Relaxed structures from a DFT study of Si on Hf's site next to W on Hf's site in HfO2 (P21/c)

They can include metastable forms, forms that only their symmetry keeps from distorting, and reference structures, such as a clean host or a free molecule. Many lattices were held, and may come from another functional. Learned potentials proposed many of the starting structures, and made any amorphous part.

A supercell with the defect (30 Hf, 64 O, 1 Si and 1 W atoms, charge +2), relaxed in r2SCAN:
96
Lattice="1.7293 0 -10.4475 9.3624 0 5.2101 -5.1136 -10.3633 0.0068" pbc="T T T"
O 2.104 -0.733 -9.98
O -1.379 -8.853 -9.731
Hf 0.466 -2.293 -9.271
Si -1.959 -10.218 -8.988
O 4.412 -0.859 -8.681
O -0.819 -6.106 -8.635
O 0.989 -9.034 -7.956
O 1.045 -3.902 -7.95
O 1.532 -6.527 -7.751
O 1.395 -1.433 -7.578
O -1.96 -9.616 -7.386
O 3.389 -4.257 -7.069
Hf -0.042 -5.41 -6.76
Hf 5.069 -5.359 -6.753
Hf 5.112 -0.236 -6.726
Hf 2.165 -7.95 -6.339
Hf 2.157 -2.824 -6.279
Hf 7.384 -2.779 -6.28
O -1.218 -6.968 -6.079
O 3.834 -6.801 -5.953
O 3.877 -1.671 -6.015
O 5.478 -8.767 -5.474
O 5.805 -3.906 -5.353
O 0.667 -9.113 -5.346
O 0.609 -3.952 -5.319
O 1.07 -6.46 -5.12
O 6.225 -1.247 -5.117
O 6.112 -6.44 -5.037
O 1.079 -1.292 -5.007
O -2.112 -8.789 -4.59
O 3.005 -8.559 -4.415
O 2.975 -3.533 -4.43
O 8.105 -3.411 -4.386
Hf -0.491 -7.581 -4.158
W 4.647 -7.561 -4.151
Hf -0.49 -2.355 -4.061
Hf 4.653 -2.375 -4.143
Hf -3.35 -10.162 -3.704
Hf 1.75 -10.141 -3.682
Hf 1.727 -4.984 -3.737
Hf 6.894 -4.917 -3.707
O 3.529 -6.164 -3.469
O -1.663 -6.115 -3.381
O 3.451 -0.924 -3.385
O 8.558 -0.842 -3.412
O 5.008 -8.807 -2.814
O 0.167 -9.022 -2.746
O 0.216 -3.873 -2.731
O 5.305 -3.85 -2.733
O 5.786 -6.518 -2.57
O 0.684 -6.511 -2.505
O 5.798 -1.319 -2.514
O 0.643 -1.325 -2.354
O -2.58 -9.427 -1.872
O 2.548 -4.34 -1.867
O 2.457 -9.49 -1.807
O 7.608 -4.321 -1.805
Hf -0.884 -5.392 -1.51
Hf 4.268 -5.414 -1.524
Hf 4.223 -0.206 -1.539
Hf 9.3 -0.24 -1.518
Hf 6.421 -8.031 -1.177
Hf 1.319 -7.981 -1.097
Hf 1.422 -2.859 -1.127
Hf 6.447 -2.796 -1.086
O -2.141 -6.876 -0.752
O 3.036 -6.873 -0.811
O 3.072 -1.711 -0.796
O 8.131 -1.698 -0.757
O 4.883 -9.114 -0.164
O -0.255 -9.09 -0.115
O 4.874 -3.943 -0.119
O -0.188 -3.82 -0.112
O 5.387 -6.462 0.075
O 0.195 -6.408 0.111
O 5.377 -1.257 0.119
O 2.065 -8.633 0.8
O 2.114 -3.459 0.781
O 7.176 -3.47 0.81
Hf -1.338 -7.558 1.075
Hf 3.778 -7.545 1.064
Hf 3.853 -2.418 1.074
Hf 0.885 -10.13 1.525
Hf 6.015 -4.978 1.528
Hf 0.894 -4.937 1.518
O 2.599 -6.062 1.823
O 7.712 -0.846 1.864
O 4.453 -9.03 2.462
O 4.477 -3.844 2.502
O 4.909 -6.502 2.735
O 4.916 -1.322 2.759
O 1.595 -9.46 3.417
O 6.793 -4.282 3.412
Hf 8.46 -0.107 3.743
Hf 5.544 -7.994 4.089
O 7.421 -1.666 4.489

A supercell with the defect (30 Hf, 64 O, 1 Si and 1 W atoms, charge +2), relaxed in HSE06:
96
Lattice="1.7293 0 -10.4475 9.3624 0 5.2101 -5.1136 -10.3633 0.0068" pbc="T T T"
O 2.093 -0.724 -9.957
Hf 0.46 -2.289 -9.266
Si -1.958 -10.217 -8.986
O 4.402 -0.868 -8.671
O -0.826 -6.117 -8.622
O 0.996 -9.038 -7.965
O 1.057 -3.906 -7.96
O 1.521 -6.529 -7.745
O 1.371 -1.443 -7.56
O -1.957 -9.607 -7.392
O 3.399 -4.243 -7.088
Hf -0.044 -5.411 -6.763
Hf 5.063 -5.36 -6.755
Hf 5.111 -0.239 -6.726
Hf 2.172 -7.949 -6.338
Hf 2.163 -2.827 -6.279
Hf 7.388 -2.781 -6.277
O -1.229 -6.954 -6.064
O 3.87 -1.661 -6.002
O 3.828 -6.79 -5.944
O 5.481 -8.752 -5.494
O 0.678 -9.114 -5.354
O 5.818 -3.908 -5.36
O 0.625 -3.956 -5.328
O 1.059 -6.463 -5.115
O 6.214 -1.248 -5.11
O 6.096 -6.44 -5.023
O 1.066 -1.294 -4.993
O -2.106 -8.795 -4.603
O 3.019 -8.569 -4.433
O 2.986 -3.546 -4.445
O 8.115 -3.424 -4.402
Hf -0.496 -7.581 -4.159
W 4.648 -7.557 -4.155
Hf 4.649 -2.373 -4.143
Hf -3.343 -10.16 -3.71
Hf 1.753 -10.14 -3.681
Hf 1.73 -4.986 -3.743
Hf 6.899 -4.915 -3.705
O 3.526 -6.185 -3.463
O -1.671 -6.127 -3.366
O 3.444 -0.934 -3.373
O 8.543 -0.859 -3.389
O 0.176 -9.023 -2.755
O 5.017 -8.792 -2.842
O 0.229 -3.878 -2.741
O 5.317 -3.849 -2.739
O 5.777 -6.51 -2.562
O 0.675 -6.509 -2.499
O 5.788 -1.315 -2.506
O 0.629 -1.329 -2.341
O -2.573 -9.418 -1.888
O 2.56 -4.334 -1.889
O 2.464 -9.476 -1.822
O 7.622 -4.302 -1.822
Hf -0.89 -5.395 -1.511
Hf 4.266 -5.415 -1.524
Hf 4.218 -0.207 -1.54
Hf 9.286 -0.248 -1.509
Hf 6.424 -8.027 -1.179
Hf 1.322 -7.982 -1.099
Hf 1.431 -2.868 -1.136
Hf 6.45 -2.798 -1.085
O 3.026 -6.859 -0.796
O 3.065 -1.704 -0.787
O -2.151 -6.868 -0.739
O 8.118 -1.683 -0.733
O 4.895 -9.114 -0.181
O -0.245 -9.088 -0.124
O 4.885 -3.942 -0.127
O -0.174 -3.816 -0.121
O 5.374 -6.463 0.083
O 0.182 -6.407 0.116
O 5.365 -1.26 0.127
O -3.102 -8.865 0.705
O 2.074 -8.649 0.781
O 2.128 -3.479 0.759
O 7.186 -3.486 0.795
Hf -1.341 -7.556 1.075
Hf 3.771 -7.544 1.064
Hf 3.847 -2.42 1.07
Hf 8.866 -2.354 1.156
Hf 0.887 -10.13 1.524
Hf 6.019 -4.977 1.529
Hf 0.898 -4.936 1.515
O 2.589 -6.077 1.837
O 7.699 -0.861 1.883
O 4.465 -9.034 2.45
O 4.486 -3.848 2.492
O 4.898 -6.502 2.744
O 4.904 -1.323 2.768
O 1.6 -9.446 3.397
O 6.804 -4.267 3.397
Hf 8.453 -0.104 3.742
Hf 5.547 -7.998 4.084
O 7.411 -1.646 4.511

A supercell with the defect (30 Hf, 64 O, 1 Si and 1 W atoms, charge +2), relaxed in PBEsol:
96
Lattice="1.7293 0 -10.4475 9.3624 0 5.2101 -5.1136 -10.3633 0.0068" pbc="T T T"
O 2.09 -0.74 -9.999
O -1.383 -8.847 -9.726
Hf 0.469 -2.288 -9.276
Si -1.979 -10.219 -8.979
O 4.404 -0.865 -8.675
O -0.819 -6.102 -8.634
O 0.991 -9.033 -7.952
O 1.046 -3.894 -7.947
O 1.53 -6.527 -7.752
O 1.415 -1.421 -7.592
O -1.95 -9.612 -7.366
O 3.388 -4.261 -7.068
Hf -0.039 -5.413 -6.758
Hf 5.071 -5.364 -6.752
Hf 5.115 -0.238 -6.725
Hf 2.163 -7.955 -6.337
Hf 2.157 -2.826 -6.283
Hf 7.38 -2.784 -6.282
O -1.219 -6.964 -6.074
O 3.836 -6.806 -5.951
O 3.879 -1.675 -6.015
O 5.479 -8.77 -5.474
O 5.804 -3.907 -5.351
O 0.669 -9.113 -5.341
O 0.609 -3.951 -5.317
O 1.072 -6.458 -5.121
O 6.227 -1.246 -5.119
O 6.113 -6.438 -5.04
O 1.08 -1.288 -5.018
O -2.113 -8.778 -4.582
O 3.008 -8.562 -4.412
O 2.975 -3.528 -4.429
O 8.106 -3.409 -4.387
Hf -0.487 -7.574 -4.154
W 4.651 -7.558 -4.151
Hf 4.656 -2.368 -4.143
Hf -0.486 -2.349 -4.062
Hf -3.352 -10.156 -3.705
Hf 1.75 -10.137 -3.68
Hf 1.725 -4.977 -3.738
Hf 6.894 -4.911 -3.708
O 3.527 -6.161 -3.469
O -1.664 -6.11 -3.38
O 3.452 -0.918 -3.387
O 8.558 -0.845 -3.41
O 5.018 -8.815 -2.812
O 0.17 -9.02 -2.741
O 0.216 -3.872 -2.729
O 5.306 -3.848 -2.73
O 5.784 -6.52 -2.575
O 0.683 -6.512 -2.507
O 5.799 -1.319 -2.516
O 0.644 -1.328 -2.365
O -2.582 -9.433 -1.868
O 2.55 -4.341 -1.868
O 2.464 -9.49 -1.807
O 7.609 -4.321 -1.805
Hf -0.883 -5.399 -1.509
Hf 4.271 -5.418 -1.525
Hf 4.226 -0.21 -1.537
Hf 9.308 -0.243 -1.518
Hf 6.418 -8.03 -1.172
Hf 1.317 -7.986 -1.096
Hf 1.42 -2.865 -1.128
Hf 6.445 -2.8 -1.086
O -2.142 -6.879 -0.752
O 3.034 -6.873 -0.81
O 3.069 -1.713 -0.796
O 8.133 -1.7 -0.759
O 4.884 -9.112 -0.16
O -0.254 -9.091 -0.112
O 4.875 -3.943 -0.116
O -0.189 -3.826 -0.111
O 5.387 -6.459 0.073
O 0.194 -6.41 0.112
O 5.375 -1.255 0.116
O 2.066 -8.63 0.8
O 2.114 -3.459 0.78
O 7.177 -3.466 0.81
Hf -1.338 -7.556 1.078
Hf 3.781 -7.539 1.065
Hf 3.854 -2.414 1.073
Hf 0.883 -10.125 1.524
Hf 6.013 -4.971 1.528
Hf 0.891 -4.933 1.518
O 2.597 -6.06 1.824
O 7.712 -0.842 1.861
O 4.454 -9.029 2.463
O 4.477 -3.842 2.506
O 4.907 -6.503 2.732
O 4.913 -1.322 2.755
O 1.598 -9.462 3.418
O 6.792 -4.286 3.412
Hf 8.463 -0.112 3.742
Hf 5.541 -8 4.09
O 7.418 -1.671 4.484

A supercell with the defect (30 Hf, 64 O, 1 Si and 1 W atoms, charge +2), relaxed in RPBE:
96
Lattice="1.7293 0 -10.4475 9.3624 0 5.2101 -5.1136 -10.3633 0.0068" pbc="T T T"
O -1.406 -8.836 -9.698
Hf 0.478 -2.293 -9.281
Si -1.987 -10.226 -8.974
O -0.805 -6.082 -8.657
O 4.413 -0.849 -8.693
O 0.977 -9.028 -7.943
O 1.028 -3.887 -7.937
O 1.545 -6.526 -7.757
O 1.455 -1.402 -7.618
O -1.959 -9.631 -7.353
O 3.372 -4.28 -7.041
Hf -0.039 -5.408 -6.755
Hf 5.075 -5.359 -6.752
Hf 5.109 -0.23 -6.725
Hf 2.162 -7.951 -6.336
Hf 2.154 -2.817 -6.284
Hf 7.379 -2.778 -6.281
O -1.194 -6.996 -6.106
O 3.848 -6.821 -5.971
O 3.891 -1.69 -6.034
O 5.469 -8.786 -5.451
O 0.657 -9.114 -5.332
O 0.591 -3.948 -5.308
O 5.79 -3.907 -5.344
O 1.085 -6.452 -5.123
O 6.133 -6.441 -5.051
O 6.241 -1.244 -5.123
O 1.097 -1.285 -5.032
O -2.119 -8.771 -4.567
O 2.99 -8.539 -4.381
O 2.96 -3.509 -4.406
O 8.091 -3.387 -4.358
Hf -0.483 -7.579 -4.154
W 4.651 -7.563 -4.145
Hf -0.482 -2.354 -4.068
Hf 4.657 -2.373 -4.143
Hf -3.356 -10.161 -3.699
Hf 1.751 -10.143 -3.676
Hf 1.723 -4.976 -3.73
Hf 6.892 -4.915 -3.708
O 3.54 -6.135 -3.487
O -1.648 -6.091 -3.406
O 3.466 -0.902 -3.406
O 8.585 -0.816 -3.444
O 5.015 -8.827 -2.803
O 0.161 -9.018 -2.732
O 0.199 -3.865 -2.718
O 5.291 -3.848 -2.723
O 5.795 -6.529 -2.584
O 0.697 -6.514 -2.508
O 5.815 -1.324 -2.521
O 0.662 -1.322 -2.376
O 2.45 -9.519 -1.774
O -2.59 -9.443 -1.847
O 2.53 -4.352 -1.833
O 7.583 -4.357 -1.772
Hf -0.881 -5.394 -1.506
Hf 4.271 -5.412 -1.524
Hf 4.228 -0.207 -1.536
Hf 9.322 -0.237 -1.528
Hf 6.423 -8.031 -1.172
Hf 1.317 -7.982 -1.09
Hf 1.41 -2.848 -1.115
Hf 6.445 -2.796 -1.085
O -2.129 -6.896 -0.771
O 3.05 -6.894 -0.831
O 3.087 -1.732 -0.817
O 8.16 -1.731 -0.797
O 4.871 -9.113 -0.15
O -0.268 -9.095 -0.103
O 4.859 -3.947 -0.107
O -0.206 -3.833 -0.102
O 5.408 -6.46 0.066
O 0.208 -6.412 0.109
O 5.391 -1.252 0.112
O 0.387 -0.753 0.42
O 2.047 -8.602 0.835
O 2.085 -3.421 0.816
O 7.159 -3.439 0.84
Hf -1.341 -7.562 1.079
Hf 3.786 -7.543 1.064
Hf 3.854 -2.416 1.078
Hf 0.882 -10.13 1.528
Hf 6.011 -4.977 1.53
Hf 0.889 -4.938 1.522
O 2.618 -6.031 1.796
O 7.732 -0.818 1.831
O 4.439 -9.025 2.475
O 4.463 -3.838 2.516
O 4.922 -6.505 2.725
O 4.925 -1.321 2.75
O 6.773 -4.311 3.442
O 1.578 -9.492 3.452
Hf 8.465 -0.113 3.742
Hf 5.538 -7.996 4.099
O 7.44 -1.702 4.452
